Relaxed surfaces of Bi8Te9 (R-3m)

Miller indices refer to the conventional cell with roughly a = 4.5 Å, c = 104.7 Å. A slab's termination, or an adsorbate's site, needn't be the most stable one. Unless it was free, the lattice is the bulk crystal's, which may come from another functional.

A (0001) slab (8 Bi and 9 Te atoms), relaxed in r2SCAN+rVV10 with the first 11 atoms held:
17
Lattice="4.4144 0 0 -2.2072 3.823 0 0 0 46.7393" pbc="T T F"
Bi 0 0 12.994
Te 2.207 1.274 14.697
Te 0 2.549 17.638
Bi 0 0 19.335
Te 2.207 1.274 21.372
Bi 0 2.549 23.385
Te 0 0 25.103
Bi 2.207 1.274 27.745
Bi 0 2.549 29.403
Te 0 0 32.044
Bi 2.207 1.274 33.762
Te 0 0 7.234
Bi 2.207 1.274 8.927
Te 0 2.549 10.964
Te 0 2.549 35.775
Bi 0 0 37.817
Te 2.207 1.274 39.502

A (10-11) slab (40 Bi and 45 Te atoms), relaxed in r2SCAN+rVV10:
85
Lattice="4.4144 0 0 -2.2072 35.2433 0 0 0 36.9002" pbc="T T F"
Te 0 28.921 7.481
Te 0 4.003 8.332
Bi 2.207 27.297 8.515
Te 2.207 14.399 8.91
Bi 2.207 2.42 9.431
Te 0 24.872 9.801
Bi 0 12.884 10.141
Bi 0 19.129 10.299
Te 0 0.069 10.829
Bi 2.207 23.105 11.143
Te 2.207 28.595 11.169
Bi 2.207 17.342 11.387
Te 2.207 10.595 11.526
Te 2.207 3.845 12.024
Bi 0 26.798 12.28
Bi 0 33.589 12.29
Te 0 21.217 12.447
Te 0 14.391 12.717
Bi 0 8.701 12.941
Bi 0 2.092 13.186
Te 2.207 31.703 13.519
Te 2.207 24.735 13.615
Bi 2.207 12.563 13.834
Bi 2.207 18.782 14.076
Te 2.207 7.033 14.317
Te 2.207 0.088 14.654
Te 0 28.58 14.89
Bi 0 22.873 15.233
Te 0 10.614 15.307
Bi 0 17.075 15.285
Te 0 3.938 15.772
Bi 2.207 33.31 16.013
Bi 2.207 26.994 16.257
Te 2.207 14.426 16.497
Te 2.207 21.26 16.534
Bi 2.207 8.732 16.814
Bi 2.207 2.38 17.171
Te 0 31.636 17.322
Te 0 24.929 17.603
Bi 0 12.777 17.775
Bi 0 18.732 17.838
Te 0 7.091 18.184
Te 0 0.276 18.45
Te 2.207 28.705 18.716
Bi 2.207 17.064 19.062
Bi 2.207 23.02 19.125
Te 2.207 10.867 19.297
Te 2.207 4.161 19.578
Bi 0 33.417 19.729
Bi 0 27.064 20.086
Te 0 14.536 20.366
Te 0 21.37 20.403
Bi 0 8.802 20.643
Bi 0 2.486 20.887
Te 2.207 31.858 21.128
Bi 2.207 18.721 21.616
Te 2.207 25.182 21.593
Bi 2.207 12.923 21.667
Te 2.207 7.216 22.01
Te 2.207 0.465 22.247
Te 0 28.763 22.583
Bi 0 17.014 22.824
Bi 0 23.233 23.066
Te 0 11.061 23.285
Te 0 4.093 23.381
Bi 2.207 33.704 23.714
Bi 2.207 27.095 23.959
Te 2.207 21.405 24.183
Te 2.207 14.579 24.453
Bi 2.207 2.207 24.61
Bi 2.207 8.998 24.62
Te 0 31.951 24.876
Te 0 25.201 25.374
Bi 0 18.455 25.513
Te 0 7.201 25.731
Bi 0 12.692 25.757
Te 0 0.484 26.071
Bi 2.207 16.668 26.601
Bi 2.207 22.912 26.759
Te 2.207 10.924 27.1
Bi 0 33.376 27.469
Te 0 21.397 27.99
Bi 0 8.499 28.385
Te 2.207 31.793 28.568
Te 2.207 6.876 29.419

A (0 1 -1 17) slab (32 Bi and 36 Te atoms), relaxed in r2SCAN+rVV10 with the first 34 atoms held:
68
Lattice="4.4144 0 0 2.2072 41.3494 0 0 0 24.71" pbc="T T F"
Te 4.414 11.815 10.512
Te 2.207 24.017 10.537
Te 4.414 40.961 10.486
Bi 2.207 29.015 10.619
Bi 2.207 4.903 10.749
Te 4.414 7.3 10.727
Bi 2.207 9.697 10.705
Bi 4.414 21.886 10.722
Bi 2.207 34.063 10.732
Te 4.414 36.445 10.701
Bi 2.207 38.848 10.683
Bi 4.414 17.101 10.771
Te 2.207 19.504 10.753
Bi 4.414 26.935 10.835
Te 4.414 2.785 10.942
Te 4.414 31.932 10.917
Te 2.207 14.988 10.967
Te 2.207 38.958 13.743
Te 2.207 9.813 13.768
Te 4.414 22.014 13.793
Bi 4.414 27.012 13.875
Bi 4.414 36.846 13.939
Bi 4.414 2.9 14.005
Te 2.207 5.297 13.983
Bi 4.414 7.694 13.962
Bi 2.207 15.098 14.027
Te 4.414 17.501 14.009
Bi 2.207 19.883 13.978
Bi 4.414 32.06 13.988
Te 2.207 34.442 13.957
Bi 2.207 24.932 14.091
Te 2.207 0.782 14.198
Te 4.414 12.985 14.224
Te 2.207 29.93 14.173
Te 4.414 1.754 7.333
Te 2.207 13.906 7.305
Te 4.414 26.146 7.305
Te 2.207 9.329 7.501
Bi 4.414 11.96 7.543
Te 2.207 38.542 7.471
Bi 4.414 41.149 7.522
Bi 2.207 24.175 7.56
Bi 2.207 29.213 7.631
Bi 2.207 19.272 7.681
Te 4.414 21.581 7.678
Te 2.207 34.118 7.73
Bi 4.414 36.362 7.699
Te 2.207 4.885 7.807
Bi 4.414 7.142 7.775
Te 4.414 17.112 7.798
Bi 4.414 31.304 7.857
Bi 2.207 5.455 16.935
Te 4.414 7.712 16.903
Bi 4.414 22.643 16.853
Te 4.414 36.834 16.912
Bi 4.414 17.585 17.011
Te 2.207 19.828 16.98
Te 4.414 32.365 17.032
Bi 2.207 34.674 17.029
Bi 2.207 24.733 17.08
Bi 2.207 0.637 17.167
Te 4.414 3.269 17.209
Bi 4.414 12.798 17.188
Te 2.207 15.405 17.239
Bi 2.207 29.772 17.15
Te 2.207 10.843 17.377
Te 4.414 27.8 17.406
Te 2.207 40.041 17.405

A (1 2 -3 14) slab (64 Bi and 72 Te atoms), relaxed in r2SCAN+rVV10 with the first 51 atoms held:
136
Lattice="11.6794 0 0 0 35.8599 0 0 0 25.8933" pbc="T T F"
Bi 0 8.396 10.821
Te 2.503 6.329 10.915
Bi 5.005 4.237 11.005
Te 10.011 35.361 11.079
Te 7.508 2.48 11.159
Bi 0.834 33.597 11.232
Te 3.337 31.513 11.323
Bi 5.84 29.428 11.415
Te 10.845 24.685 11.488
Bi 1.668 22.928 11.642
Te 8.342 27.664 11.567
Te 4.171 20.837 11.731
Bi 6.674 18.769 11.826
Bi 0 14.306 11.952
Te 9.177 16.991 11.976
Te 5.005 9.902 12.09
Bi 2.503 12.587 12.114
Bi 7.508 8.124 12.24
Te 10.011 6.057 12.335
Bi 0.834 3.965 12.424
Te 5.84 35.089 12.499
Te 3.337 2.208 12.578
Te 10.845 31.241 12.743
Bi 8.342 33.326 12.651
Bi 1.668 29.156 12.834
Te 6.674 24.414 12.907
Te 4.171 27.393 12.987
Bi 9.177 22.657 13.061
Bi 2.503 18.498 13.245
Te 0 20.565 13.151
Bi 7.508 14.035 13.372
Te 5.005 16.72 13.395
Te 0.834 9.63 13.509
Bi 10.011 12.315 13.533
Bi 3.337 7.853 13.659
Bi 8.342 3.693 13.844
Te 5.84 5.785 13.754
Te 1.668 34.817 13.918
Te 10.845 1.936 13.998
Bi 4.171 33.054 14.071
Te 6.674 30.969 14.162
Te 2.503 24.142 14.326
Bi 9.177 28.884 14.253
Te 0 27.121 14.406
Bi 5.005 22.385 14.48
Te 7.508 20.293 14.57
Bi 10.011 18.226 14.664
Bi 3.337 13.763 14.791
Te 0.834 16.448 14.814
Te 8.342 9.359 14.928
Bi 5.84 12.044 14.952
Te 11.562 25.555 7.285
Te 4.997 21.784 7.438
Bi 2.248 23.821 7.621
Te 10.015 17.91 7.662
Bi 7.506 19.573 7.662
Te 5.84 10.783 7.865
Bi 0.923 15.306 8.021
Te 10.888 7.024 8.242
Bi 8.214 8.968 8.207
Bi 3.013 13.163 8.172
Te 6.619 0.104 8.289
Bi 1.791 4.758 8.3
Te 4.263 3.224 8.391
Te 7.453 25.335 8.596
Te 0.025 32.128 8.56
Bi 8.962 34.164 8.602
Te 0.829 21.52 8.714
Bi 9.894 23.764 8.812
Te 5.072 28.421 8.796
Bi 2.581 29.99 8.868
Te 5.778 17.669 8.976
Bi 3.467 19.807 8.983
Te 1.613 10.589 9.156
Bi 10.702 13.33 9.275
Te 6.712 6.804 9.408
Bi 4.128 8.994 9.372
Bi 8.371 15.259 9.464
Te 0.041 2.899 9.711
Bi 9.315 4.848 9.671
Te 7.526 31.907 9.721
Te 2.39 35.652 9.702
Bi 4.887 34.205 9.8
Bi 5.899 23.308 10.023
Te 3.321 24.998 10.109
Bi 10.11 30.151 10.095
Bi 10.861 18.882 10.235
Te 8.287 20.982 10.211
Te 0.846 28.032 10.206
Te 1.673 17.172 10.35
Bi 4.205 14.565 10.535
Bi 6.768 12.929 10.616
Te 9.182 10.213 10.739
Bi 10.867 7.71 15.233
Te 1.717 5.635 15.262
Te 9.102 34.526 15.301
Te 6.671 1.656 15.398
Bi 4.075 3.339 15.449
Bi 11.65 33.022 15.577
Te 9.971 23.766 15.722
Te 2.522 30.755 15.653
Bi 0.694 21.815 15.809
Te 7.526 26.816 15.807
Bi 4.939 28.509 15.888
Bi 1.692 11.446 15.96
Te 3.287 19.828 15.989
Bi 5.89 17.625 16.118
Bi 11.003 13.318 16.202
Te 8.401 16.036 16.341
Bi 6.542 6.821 16.48
Te 4.216 8.968 16.479
Bi 0.104 2.84 16.687
Te 9.177 5.113 16.77
Bi 7.377 32.025 16.842
Te 5.013 34.165 16.772
Te 2.549 1.28 16.884
Te 5.75 23.37 17.116
Bi 0.922 28.02 17.101
Te 10.802 19.612 17.238
Bi 8.251 21.894 17.177
Te 9.993 30.289 17.165
Bi 7.029 13.454 17.317
Bi 1.807 17.719 17.322
Te 3.376 26.462 17.296
Bi 9.094 11.304 17.352
Te 4.171 15.86 17.632
Bi 2.503 7.079 17.825
Te 11.672 8.751 17.789
Bi 7.755 2.828 17.887
Te 4.998 4.88 18.043
Bi 3.218 32.267 18.085
Te 10.094 1.068 18.214
Te 0.785 33.958 18.179
Bi 8.562 28.023 18.287
Te 5.807 30.076 18.43
Te 10.914 26.244 18.618

A (12-38) slab (64 Bi and 72 Te atoms), relaxed in r2SCAN+rVV10 with the first 57 atoms held:
136
Lattice="11.6794 0 0 3.337 35.4304 0 0 0 27.4028" pbc="T T F"
Bi 9.177 16.916 11.398
Te 13.348 30.043 11.38
Te 4.171 27.067 11.539
Te 5.005 5.063 11.555
Te 7.508 2.088 11.713
Bi 11.679 15.215 11.696
Bi 6.674 25.328 11.833
Te 2.503 12.536 11.888
Bi 10.011 0.342 12.007
Te 9.177 23.25 12.091
Bi 5.005 10.776 12.18
Te 4.171 33.702 12.265
Te 7.508 8.723 12.439
Bi 11.679 21.197 12.351
Bi 6.674 31.631 12.523
Te 2.503 19.437 12.642
Bi 10.011 6.645 12.697
Bi 5.005 16.758 12.834
Te 9.177 29.886 12.817
Te 0.834 4.906 12.991
Te 11.679 26.91 12.976
Te 3.337 1.931 13.15
Bi 7.508 15.058 13.132
Te 10.011 12.379 13.324
Bi 2.503 25.171 13.27
Bi 5.84 0.185 13.443
Te 5.005 23.093 13.527
Bi 12.514 10.619 13.616
Te 11.679 33.545 13.701
Bi 7.508 21.04 13.787
Te 3.337 8.566 13.876
Bi 14.182 31.474 13.959
Bi 5.84 6.488 14.133
Te 10.011 19.28 14.079
Bi 12.514 16.601 14.27
Te 5.005 29.728 14.253
Te 8.342 4.749 14.427
Te 7.508 26.753 14.412
Te 10.845 1.773 14.586
Bi 3.337 14.9 14.569
Bi 10.011 25.014 14.706
Te 5.84 12.222 14.76
Bi 1.668 0.028 14.88
Te 12.514 22.936 14.963
Bi 8.342 10.462 15.052
Te 7.508 33.388 15.138
Bi 3.337 20.883 15.223
Te 10.845 8.409 15.312
Bi 10.011 31.317 15.396
Te 5.84 19.122 15.515
Bi 1.668 6.331 15.569
Bi 8.342 16.444 15.707
Te 12.514 29.571 15.689
Te 3.337 26.595 15.848
Te 4.171 4.592 15.864
Te 6.674 1.616 16.023
Bi 10.845 14.743 16.005
Te 4.888 27.606 7.294
Te 9.991 23.85 7.734
Bi 7.238 25.895 7.757
Bi 12.504 21.658 8.119
Te 3.315 19.968 8.27
Te 12.436 27.46 8.595
Te 4.121 2.414 8.872
Bi 5.893 17.418 8.855
Te 10.854 12.89 9.032
Bi 3.228 25.939 8.956
Te 5.821 23.711 9.053
Bi 7.995 15.3 9.164
Bi 6.482 0.667 9.354
Bi 8.484 21.992 9.44
Bi 1.541 11.052 9.491
Te 12.557 34.07 9.469
Te 10.775 19.879 9.576
Te 4.211 9.172 9.727
Bi 6.729 6.849 9.987
Te 5.912 30.361 10.029
Bi 3.432 31.954 9.979
Te 8.334 27.266 10.143
Te 9.259 5.434 10.161
Bi 10.905 25.552 10.197
Te 6.613 12.806 10.317
Bi 4.005 15.535 10.265
Bi 13.318 17.418 10.332
Te 11.584 2.284 10.354
Bi 2.394 0.81 10.543
Te 13.288 23.273 10.569
Bi 9.136 11.253 10.682
Bi 4.162 21.153 10.742
Te 8.383 33.947 10.68
Te 11.732 9.065 10.992
Te 6.666 19.486 11.014
Bi 10.97 32.206 11.159
Bi 2.66 7.092 11.343
Bi 5.689 24.57 16.057
Bi 9.178 0.115 16.402
Te 1.672 12.169 16.39
Te 8.291 22.596 16.408
Te 3.365 33.274 16.625
Bi 4.174 10.5 16.657
Bi 10.89 20.408 16.717
Te 6.727 8.377 16.832
Bi 6.704 14.239 17.07
Bi 4.338 16.123 17.138
Te 13.41 18.851 17.082
Te 8.355 29.377 17.115
Bi 5.79 31.084 17.052
Bi 9.105 6.1 17.217
Te 10.767 26.275 17.211
Te 11.698 4.407 17.254
Te 2.514 1.38 17.409
Bi 13.286 24.834 17.424
Te 4.13 22.494 17.672
Bi 8.234 34.679 17.694
Te 9.241 11.78 17.813
Bi 6.802 20.611 17.912
Bi 11.544 9.66 17.967
Bi 12.025 16.358 18.239
Te 10.831 32.944 18.164
Bi 13.445 30.675 18.298
Te 2.516 7.971 18.383
Te 9.167 18.776 18.37
Bi 5.109 5.727 18.457
Bi 2.448 14.241 18.547
Te 4.238 29.166 18.637
Te 7.561 4.19 18.811
Te 9.999 1.241 18.932
Bi 4.093 34.982 18.905
Te 5.023 11.688 19.128
Bi 7.513 10.008 19.279
Bi 9.413 30.779 19.485
Te 6.667 32.868 19.452
Bi 1.087 5.776 19.647
Te 10.019 7.806 19.666
Te 11.75 29.036 19.945
Te 3.446 4.064 20.13

A (2 1 -3 13) slab (64 Bi and 72 Te atoms), relaxed in r2SCAN+rVV10 with the first 60 atoms held:
136
Lattice="11.6794 0 0 -2.5027 35.7725 0 0 0 27.7725" pbc="T T F"
Te 4.171 26.672 11.498
Te 5.005 1.484 11.573
Te 3.337 12.066 11.648
Te 1.668 22.911 11.677
Te 0.834 8.309 11.827
Te 0 33.496 11.752
Te -0.834 19.154 11.856
Te 9.177 29.736 11.932
Te 10.011 4.548 12.007
Bi 8.342 14.836 12.135
Bi 6.674 25.086 12.269
Bi 5.005 35.664 12.345
Bi 5.84 10.459 12.423
Bi 4.171 21.014 12.504
Bi 2.503 31.581 12.582
Bi 3.337 6.387 12.658
Bi 1.668 16.637 12.793
Te 0 26.925 12.921
Te 0.834 1.737 12.996
Te -0.834 12.319 13.071
Te 9.177 23.164 13.1
Te 8.342 8.562 13.25
Te 7.508 33.749 13.175
Te 6.674 19.407 13.279
Te 5.84 4.801 13.429
Te 5.005 29.989 13.354
Bi 4.171 15.089 13.557
Bi 2.503 25.339 13.692
Bi 3.337 0.144 13.768
Bi 1.668 10.712 13.846
Bi 0 21.267 13.926
Bi -1.668 31.834 14.005
Bi 10.845 6.64 14.081
Bi 9.177 16.89 14.215
Te 7.508 27.178 14.343
Te 8.342 1.99 14.418
Te 6.674 12.572 14.494
Te 5.005 23.417 14.523
Te 3.337 34.002 14.598
Te 4.171 8.815 14.673
Te 2.503 19.659 14.701
Te 0.834 30.242 14.777
Te 1.668 5.054 14.852
Bi 0 15.342 14.98
Bi -1.668 25.591 15.114
Bi 10.845 0.397 15.191
Bi 9.177 10.965 15.269
Bi 7.508 21.519 15.349
Bi 5.84 32.087 15.427
Bi 6.674 6.893 15.503
Bi 5.005 17.143 15.638
Te 4.171 2.243 15.841
Te 3.337 27.431 15.766
Te 2.503 12.825 15.916
Te 0.834 23.67 15.945
Te -0.834 34.255 16.02
Te 0 9.068 16.095
Te 10.011 19.912 16.124
Te 8.342 30.495 16.2
Te 9.177 5.307 16.275
Te 4.984 26.029 7.324
Te 5.828 0.882 7.402
Te 4.119 11.35 7.376
Bi 7.269 24.433 8.184
Bi 5.625 35.03 8.271
Bi 6.471 9.787 8.356
Te 0.796 26.235 8.583
Te 1.632 1.104 8.669
Te -0.047 11.62 8.73
Te 10.046 22.425 8.839
Bi 2.53 16.329 8.91
Te 8.376 33.043 8.919
Te 9.183 7.852 8.99
Bi 3.249 24.871 9.319
Bi 2.427 10.227 9.418
Bi 1.588 35.483 9.365
Bi 4.621 14.346 9.618
Bi 0.805 20.481 9.816
Te 5.857 22.673 10.048
Bi -0.734 31.145 10.041
Te 9.169 1.274 10.139
Bi 0.107 5.862 10.061
Te 8.339 26.436 10.053
Te 4.212 33.31 10.135
Te 7.501 11.84 10.202
Bi 9.9 16.554 10.175
Te 5.029 8.162 10.271
Te 3.349 18.923 10.321
Te 1.756 29.662 10.538
Te 2.602 4.465 10.617
Bi 0.589 14.773 10.647
Bi -0.751 24.856 10.643
Bi 10.073 10.137 10.743
Bi -2.435 35.449 10.691
Bi 8.426 21.18 10.988
Bi 6.81 31.752 11.102
Bi 7.661 6.401 11.174
Bi 5.866 16.427 11.405
Bi 7.482 15.552 16.368
Bi 5.687 25.578 16.598
Bi 6.538 0.227 16.67
Bi 4.922 10.799 16.784
Bi 3.274 21.842 17.03
Bi 2.42 7.122 17.129
Bi 1.079 17.206 17.125
Bi 1.601 32.303 17.081
Te -0.088 2.317 17.235
Te -0.933 27.514 17.156
Te 9.999 13.056 17.452
Te 8.319 23.817 17.501
Bi 3.448 15.425 17.597
Te 5.847 20.139 17.571
Te 4.179 30.704 17.634
Te 6.633 34.441 17.638
Bi 2.402 0.834 17.732
Te 5.008 5.543 17.72
Te 7.491 9.306 17.724
Bi 1.561 26.117 17.711
Bi 0.863 11.498 17.957
Bi 8.727 17.632 18.154
Bi -0.759 21.752 18.355
Bi 9.257 32.268 18.408
Bi 10.099 7.108 18.453
Te 4.165 24.126 18.783
Te 3.302 9.554 18.934
Bi -0.862 15.65 18.862
Te 2.469 34.708 18.853
Te 1.716 20.359 19.043
Te 0.036 30.875 19.104
Te 0.872 5.744 19.19
Bi 6.876 22.192 19.416
Bi 5.22 32.721 19.502
Bi 6.078 7.546 19.588
Te 8.364 5.95 20.449
Te 9.229 20.629 20.396
Te 7.52 31.097 20.37

A (1 2 -3 14) slab (64 Bi and 72 Te atoms), relaxed in r2SCAN+rVV10:
136
Lattice="11.6794 0 0 0 35.8599 0 0 0 25.6995" pbc="T T F"
Te 11.489 12.694 7.153
Bi 9.154 14.459 7.485
Te 0.794 2.02 7.74
Te 5.093 9.03 7.664
Bi 2.69 10.748 7.723
Bi 7.735 6.547 7.758
Te 10.186 5.024 7.916
Te 5.852 33.965 7.854
Bi 3.093 0.191 8.042
Te 6.637 23.28 8.049
Te 1.566 27.148 8.021
Bi 9.15 20.925 8.226
Te 10.885 30.116 8.202
Te 11.66 19.323 8.328
Bi 3.883 25.332 8.271
Bi 8.496 31.857 8.286
Te 7.469 12.209 8.38
Bi 2.623 16.776 8.696
Bi 4.941 14.919 8.774
Te 0.969 8.767 8.903
Bi 10.083 10.728 8.856
Te 8.289 1.744 8.975
Te 1.654 33.813 9.211
Bi 10.774 0.294 9.295
Te 5.993 4.888 9.338
Bi 3.604 6.769 9.252
Te 9.074 26.875 9.328
Te 2.468 23.059 9.427
Bi 11.55 25.365 9.52
Te 6.68 29.915 9.546
Bi 4.25 32.053 9.479
Bi 5.133 21.247 9.583
Bi 9.969 16.277 9.78
Te 7.492 19.185 9.771
Bi 0.88 14.704 10.016
Te 3.466 12.194 10.221
Te 8.389 8.28 10.313
Bi 6.748 35.512 10.342
Bi 5.955 10.333 10.399
Te 4.199 1.406 10.478
Bi 10.938 6.036 10.532
Bi 7.533 24.725 10.609
Te 1.83 4.538 10.707
Te 9.189 33.338 10.712
Te 9.951 22.527 10.788
Te 4.977 26.491 10.759
Bi 0 31.008 10.823
Bi 0.793 20.328 10.895
Te 2.543 29.511 10.985
Te 3.326 18.699 11.09
Bi 5.881 16.136 11.328
Te 10.841 11.838 11.564
Bi 8.362 14.394 11.562
Bi 1.683 10.176 11.842
Te 4.22 8.062 11.851
Te 0.019 1.253 11.999
Bi 6.912 6.084 12.138
Te 4.985 33.098 12.113
Bi 2.504 35.255 12.108
Te 9.279 4.215 12.17
Bi 7.569 30.888 12.216
Te 5.737 22.281 12.287
Bi 3.246 24.471 12.266
Te 0.726 26.202 12.265
Bi 8.407 20.451 12.547
Te 10.005 29.198 12.497
Te 10.779 18.477 12.601
Bi 1.681 15.921 12.699
Bi 4.159 14.234 13.001
Te 6.74 11.678 13.099
Te 7.514 0.956 13.203
Bi 9.112 9.703 13.153
Te 5.114 3.952 13.434
Bi 2.593 5.683 13.434
Te 0.103 7.873 13.412
Te 8.24 25.939 13.53
Bi 9.95 35.126 13.483
Bi 10.607 24.07 13.562
Bi 3.336 30.759 13.591
Te 0.855 32.916 13.586
Te 5.821 28.901 13.7
Te 1.62 22.092 13.848
Bi 4.157 19.978 13.858
Bi 9.157 15.76 14.138
Te 6.678 18.316 14.136
Bi 11.638 14.018 14.372
Te 2.514 11.455 14.609
Te 3.297 0.643 14.715
Bi 5.046 9.826 14.804
Te 0.863 3.663 14.94
Te 7.568 7.627 14.911
Bi 5.84 35.006 14.877
Te 4.009 25.616 14.993
Te 8.331 32.676 14.987
Bi 9.986 5.429 15.09
Bi 6.581 24.118 15.167
Te 1.641 28.749 15.221
Bi 11.564 19.821 15.3
Te 9.13 21.874 15.386
Bi 10.771 30.502 15.358
Te 2.374 17.96 15.479
Bi 4.96 15.45 15.683
Te 10.027 10.969 15.929
Bi 7.55 13.877 15.92
Bi 0.706 8.907 16.117
Te 10.839 0.239 16.154
Bi 5.969 4.789 16.18
Bi 1.59 33.961 16.22
Te 3.372 7.095 16.273
Te 8.445 3.279 16.372
Bi 2.236 23.385 16.447
Te 11.526 25.266 16.362
Bi 6.745 29.86 16.404
Te 4.185 32.201 16.489
Te 9.23 28.41 16.725
Bi 7.436 19.426 16.843
Te 4.87 21.387 16.797
Bi 0.898 15.235 16.925
Bi 3.217 13.378 17.003
Te 10.05 17.945 17.319
Bi 1.956 4.822 17.428
Te 5.859 10.831 17.371
Bi 9.024 34.157 17.413
Te 6.634 0.038 17.498
Bi 8.369 9.229 17.473
Te 4.274 3.006 17.679
Te 10.882 6.874 17.651
Bi 2.746 29.963 17.657
Te 7.333 25.13 17.783
Te 11.667 32.049 17.846
Bi 9.784 23.607 17.942
Bi 3.15 19.406 17.977
Te 0.747 21.124 18.035
Te 5.045 28.134 17.959
Bi 8.365 15.695 18.214
Te 6.03 17.46 18.547

A (21-34) slab (64 Bi and 72 Te atoms), relaxed in r2SCAN+rVV10 with the first 54 atoms held:
136
Lattice="11.6794 0 0 -1.6685 35.2729 0 0 0 27.066" pbc="T T F"
Te 10.011 10.499 11.281
Te 7.508 0.079 11.369
Te 3.337 24.932 11.456
Te 10.011 3.833 11.646
Te 0.834 14.25 11.558
Te 5.84 28.687 11.733
Bi 3.337 18.57 11.804
Bi 0.834 8.49 11.873
Bi 5.84 22.949 12.047
Bi 8.342 33.351 11.961
Bi 3.337 12.561 12.133
Bi 0.834 2.159 12.22
Bi 8.342 27.019 12.307
Te 3.337 6.822 12.447
Bi 5.84 16.94 12.376
Te -0.834 31.676 12.535
Te 8.342 21.26 12.622
Te 5.84 10.577 12.724
Te 3.337 0.158 12.812
Te -0.834 25.011 12.899
Te 8.342 14.329 13.001
Te 5.84 3.912 13.089
Bi -0.834 18.649 13.247
Te 1.668 28.766 13.176
Bi 8.342 8.569 13.316
Bi 4.171 33.43 13.403
Bi 1.668 23.028 13.49
Bi 10.845 12.64 13.576
Bi 8.342 2.238 13.663
Bi 4.171 27.098 13.75
Bi 1.668 17.019 13.819
Te 10.845 6.901 13.89
Te 6.674 31.755 13.977
Te 4.171 21.339 14.065
Te 1.668 10.656 14.167
Te 10.845 0.237 14.254
Te 6.674 25.09 14.342
Te 4.171 14.408 14.444
Te 1.668 3.991 14.531
Te 9.177 28.845 14.619
Bi 6.674 18.727 14.69
Bi 4.171 8.648 14.759
Bi 0 33.509 14.846
Bi 9.177 23.107 14.933
Bi 6.674 12.719 15.019
Bi 4.171 2.317 15.105
Bi 0 27.177 15.193
Te 6.674 6.98 15.333
Bi 9.177 17.098 15.262
Te 2.503 31.834 15.42
Te 0 21.418 15.508
Te 9.177 10.735 15.61
Te 6.674 0.316 15.697
Te 2.503 25.169 15.785
Te 1.617 14.089 7.251
Te 10.791 3.687 7.368
Te 6.607 28.484 7.433
Bi 4.177 18.772 7.854
Bi 4.005 12.445 7.978
Bi 1.458 2.045 8.103
Bi 8.94 26.881 8.178
Bi 6.324 16.761 8.304
Te 6.653 10.451 8.386
Te 2.507 35.251 8.484
Te 9.148 14.187 8.603
Te 0.011 24.797 8.569
Te 6.617 3.742 8.655
Te 2.443 28.584 8.758
Bi -0.066 12.705 9.145
Bi -0.096 18.807 9.059
Bi 9.092 2.317 9.246
Bi 9.285 8.337 9.171
Bi 2.438 22.722 9.32
Bi 2.285 16.996 9.413
Bi 4.908 27.155 9.36
Bi 5.123 33.283 9.37
Te 0.084 6.865 9.594
Te 4.981 21.122 9.617
Te 0.033 0.106 9.73
Te 2.578 10.617 9.726
Te 7.59 31.712 9.689
Te 7.51 24.908 9.797
Te 5.028 14.315 10.096
Te 2.5 3.813 10.219
Te 10.005 28.645 10.288
Bi 5.154 8.744 10.402
Bi 7.59 12.478 10.445
Bi 7.516 18.545 10.386
Bi 5.053 2.13 10.534
Bi 0.946 33.709 10.522
Bi 10.069 23.304 10.562
Bi 0.895 26.978 10.652
Bi 10.033 16.918 10.85
Te 7.518 6.834 10.947
Te 0.729 21.081 11.055
Te 3.354 31.689 11.1
Te 9.16 3.979 15.965
Te 0.042 14.522 15.996
Bi 2.681 18.706 16.144
Te 5.024 28.834 16.108
Bi -0.053 8.667 16.416
Bi 5.01 16.801 16.358
Bi 11.566 1.955 16.547
Bi 7.459 33.533 16.529
Bi 2.401 12.316 16.565
Bi 4.949 23.225 16.634
Bi 7.39 26.965 16.672
Te 2.51 6.989 16.753
Te 10.011 31.852 16.844
Te 7.51 21.467 16.969
Te 2.468 0.287 17.337
Te 4.976 10.712 17.281
Te 7.456 14.381 17.326
Bi 10.373 19.022 17.28
Te 10.013 25.114 17.348
Te 4.924 3.957 17.376
Te 0.76 28.832 17.448
Bi 7.391 2.385 17.696
Bi 7.601 8.501 17.718
Bi 9.952 12.905 17.713
Bi 0.787 17.029 17.832
Bi 3.421 33.347 17.82
Bi 0.922 22.973 17.947
Bi 3.228 27.339 17.877
Te 10.071 7.071 18.31
Te 3.393 21.486 18.437
Te 5.896 31.918 18.407
Te 0.832 10.802 18.519
Te 10.004 0.417 18.582
Te 5.852 25.26 18.667
Bi 3.559 8.73 18.894
Bi 8.548 23.285 19.05
Bi -0.625 33.618 18.962
Te 5.916 7.14 19.626
Te 1.719 31.973 19.693
Te -0.776 21.608 19.834
